Relaxed structures from a DFT study of the aqueous equilibrium [Zn(C6H5O7)(H2O)3]⁻ ⇌ [Zn(C6H5O7)(OH)(H2O)]²⁻ + H2O + H⁺; ligand, in any protonation state: citrate

They can include metastable forms and fragments. Learned potentials proposed many of the starting structures.

A dissolved species (6 C, 8 H, 9 O and 1 Zn atoms, charge -2, singlet), relaxed in B3LYP-D4 in a continuum of water:
24
pbc="F F F"
Zn 0.108 -1.024 -1.677
O 1.144 0.074 -0.093
C 0.083 0.496 0.776
C -0.293 -0.682 1.686
C -0.696 -2.022 1.06
O -0.501 -2.253 -0.185
O -1.183 -2.875 1.832
C 0.579 1.679 1.625
C 1.113 2.857 0.801
O 1 4.015 1.267
O 1.678 2.577 -0.308
C -1.152 0.924 -0.08
O -1.188 0.508 -1.288
O -2.035 1.62 0.45
H 0.577 -0.9 2.328
H -1.104 -0.371 2.36
H 1.413 1.319 2.252
H -0.213 2.022 2.301
O 1.517 -1.337 -2.932
O -1.392 -1.828 -3.067
H 1.54 0.94 -0.414
H 2.361 -1.049 -2.558
H -2.24 -2.033 -2.641
H -1.117 -2.656 -3.493

A dissolved species (6 C, 6 H, 8 O and 1 Zn atoms, charge -2, singlet), relaxed in B3LYP-D4 in a continuum of water:
21
pbc="F F F"
Zn 0.667 -0.105 -2.223
O -0.463 0.753 -0.706
C -0.118 -0.035 0.453
C 1.236 0.454 0.987
C 2.463 0.456 0.066
O 2.332 0.326 -1.207
O 3.571 0.631 0.606
C -1.211 0.163 1.514
C -2.629 -0.128 1.005
O -3.478 -0.581 1.804
O -2.865 0.151 -0.22
C -0.015 -1.541 0.041
O 0.176 -1.783 -1.204
O -0.093 -2.41 0.921
H 1.494 -0.124 1.886
H 1.107 1.499 1.315
H -0.996 -0.446 2.399
H -1.193 1.221 1.828
O 0.424 0.115 -4.068
H 1.061 0.755 -4.418
H -1.471 0.629 -0.778

A dissolved species (6 C, 10 H, 10 O and 1 Zn atoms, charge -2, singlet), relaxed in B3LYP-D4 in a continuum of water:
27
pbc="F F F"
Zn 0.169 -1.342 1.54
O -0.599 -0.101 0.091
C 0.213 1.003 -0.335
C 0.402 0.922 -1.856
C 0.895 -0.442 -2.35
O 0.383 -0.912 -3.396
O 1.818 -1.013 -1.685
C -0.49 2.321 0.068
C -1.977 2.39 -0.308
O -2.46 3.492 -0.652
O -2.651 1.31 -0.202
C 1.563 0.947 0.424
O 1.665 0.103 1.374
O 2.447 1.767 0.108
H 1.138 1.681 -2.166
H -0.546 1.163 -2.356
H -0.447 2.426 1.166
H 0.044 3.174 -0.367
O -1.767 -2.375 1.239
O 1.149 -2.677 0.246
O 0.109 -1.758 3.412
H -1.558 0.239 0.045
H -1.816 -3.234 1.687
H -1.954 -2.564 0.306
H 1.455 -2.11 -0.522
H 1.954 -3.059 0.629
H 0.864 -1.354 3.86

A dissolved species (6 C, 10 H, 10 O and 1 Zn atoms, charge -2, singlet), relaxed in B3LYP-D4 in a continuum of water:
27
pbc="F F F"
Zn -0.097 -2.049 0.492
O -0.482 -0.218 -0.471
C 0.382 0.842 -0.027
C 0.798 1.668 -1.242
C 1.537 0.911 -2.353
O 1.667 1.51 -3.451
O 2.006 -0.243 -2.11
C -0.353 1.719 1.029
C -1.82 2.027 0.709
O -2.246 3.193 0.831
O -2.543 1.024 0.365
C 1.596 0.23 0.718
O 1.472 -0.966 1.161
O 2.586 0.95 0.925
H 1.452 2.494 -0.922
H -0.098 2.137 -1.679
H -0.367 1.178 1.99
H 0.207 2.65 1.176
O 0.759 -2.498 -1.448
O -0.334 -3.892 0.952
O -1.811 -1.367 1.766
H -0.806 -3.97 1.793
H 1.431 -3.196 -1.428
H -2.521 -2.023 1.847
H -2.232 -0.557 1.402
H 1.235 -1.66 -1.712
H -1.419 0.107 -0.315

A dissolved species with 12 outer waters (6 C, 32 H, 21 O and 1 Zn atoms, charge -2, singlet), relaxed in B3LYP-D4 in a continuum of water:
60
pbc="F F F"
Zn 0.138 -1.01 -0.623
O 1.412 0.141 0.751
C 0.484 0.804 1.62
C 0.032 -0.191 2.698
C -0.481 -1.57 2.288
O -0.377 -1.991 1.087
O -0.973 -2.276 3.2
C 1.186 2.003 2.28
C 1.705 3.019 1.263
O 1.591 4.249 1.508
O 2.24 2.545 0.21
C -0.738 1.288 0.777
O -0.948 0.681 -0.328
O -1.448 2.22 1.196
H 0.891 -0.382 3.362
H -0.74 0.28 3.324
H 2.056 1.614 2.833
H 0.52 2.484 3.003
O 1.505 -1.408 -1.941
O -1.428 -1.988 -1.701
H 1.907 0.885 0.305
H 2.199 -0.733 -1.947
H -1.578 -2.875 -1.291
H -1.107 -2.142 -2.618
O 0.013 -1.808 -4.043
H 0.369 -2.481 -4.641
H 0.713 -1.643 -3.335
O 0.417 5.707 -0.596
H 0.86 5.272 0.165
H -0.389 5.158 -0.744
O 0.573 -5.642 -1.128
H 0.345 -5.94 -2.021
H 1.294 -4.97 -1.257
O -1.792 4.043 -1.023
H -1.795 3.455 -0.239
H -1.452 3.463 -1.74
O -0.975 4.662 2.596
H -1.26 3.805 2.222
H -0.029 4.682 2.339
O -1.188 -1.412 5.795
H -1.424 -2.207 6.294
H -1.104 -1.719 4.859
O 2.417 4.223 -1.989
H 1.72 4.854 -1.712
H 2.435 3.598 -1.226
O -1.521 -4.201 -0.072
H -1.081 -3.515 0.483
H -0.781 -4.754 -0.425
O -0.543 2.163 -2.686
H -0.631 1.587 -1.9
H -0.847 1.603 -3.438
O 2.528 -3.772 -1.348
H 3.188 -3.98 -2.025
H 2.171 -2.864 -1.593
O -1.269 0.495 -4.791
H -2.214 0.283 -4.774
H -0.814 -0.356 -4.576
O -2.168 -4.742 2.697
H -1.735 -3.879 2.891
H -2.081 -4.811 1.727

A dissolved species with 12 outer waters (6 C, 30 H, 20 O and 1 Zn atoms, charge -2, singlet), relaxed in B3LYP-D4 in a continuum of water:
57
pbc="F F F"
Zn 1.072 0.605 -1.343
O -0.344 1.78 -0.414
C -0.1 1.573 0.994
C 1.084 2.452 1.422
C 2.43 2.278 0.717
O 2.497 1.663 -0.41
O 3.428 2.791 1.258
C -1.369 1.965 1.768
C -2.612 1.208 1.298
O -3.487 0.887 2.14
O -2.697 0.959 0.051
C 0.237 0.069 1.238
O 0.636 -0.604 0.22
O 0.12 -0.393 2.381
H 1.25 2.329 2.501
H 0.794 3.505 1.265
H -1.22 1.817 2.843
H -1.555 3.039 1.599
O 1.215 0.195 -3.164
H 2.155 0.062 -3.414
H -1.298 1.469 -0.541
O 5.982 2.393 0.291
H 5.069 2.554 0.638
H 6.457 3.224 0.441
O -2.889 -2.768 3.831
H -3.074 -3.54 4.387
H -2.028 -2.957 3.365
O 3.98 -0.072 -3.768
H 4.322 -0.898 -3.396
H 4.318 0.638 -3.166
O -0.916 -2.891 -0.252
H -0.316 -2.121 -0.157
H -1.815 -2.482 -0.353
O -0.558 -3.078 2.52
H -0.216 -2.154 2.546
H -0.752 -3.201 1.563
O -3.356 -1.689 -0.503
H -3.852 -1.855 0.334
H -3.136 -0.733 -0.422
O 4.59 2.034 -2.137
H 3.808 1.941 -1.543
H 5.318 2.14 -1.49
O -0.489 -1.526 -4.23
H -0.272 -1.586 -5.172
H 0.183 -0.888 -3.846
O 0.145 2.247 -4.538
H -0.685 1.891 -4.886
H 0.554 1.486 -4.04
O -2.775 -0.063 4.67
H -2.8 -1.022 4.472
H -2.992 0.358 3.809
O -0.228 -3.886 -2.775
H -0.476 -3.576 -1.875
H -0.307 -3.079 -3.333
O -4.632 -1.654 1.965
H -4.075 -2.122 2.627
H -4.324 -0.721 2.014
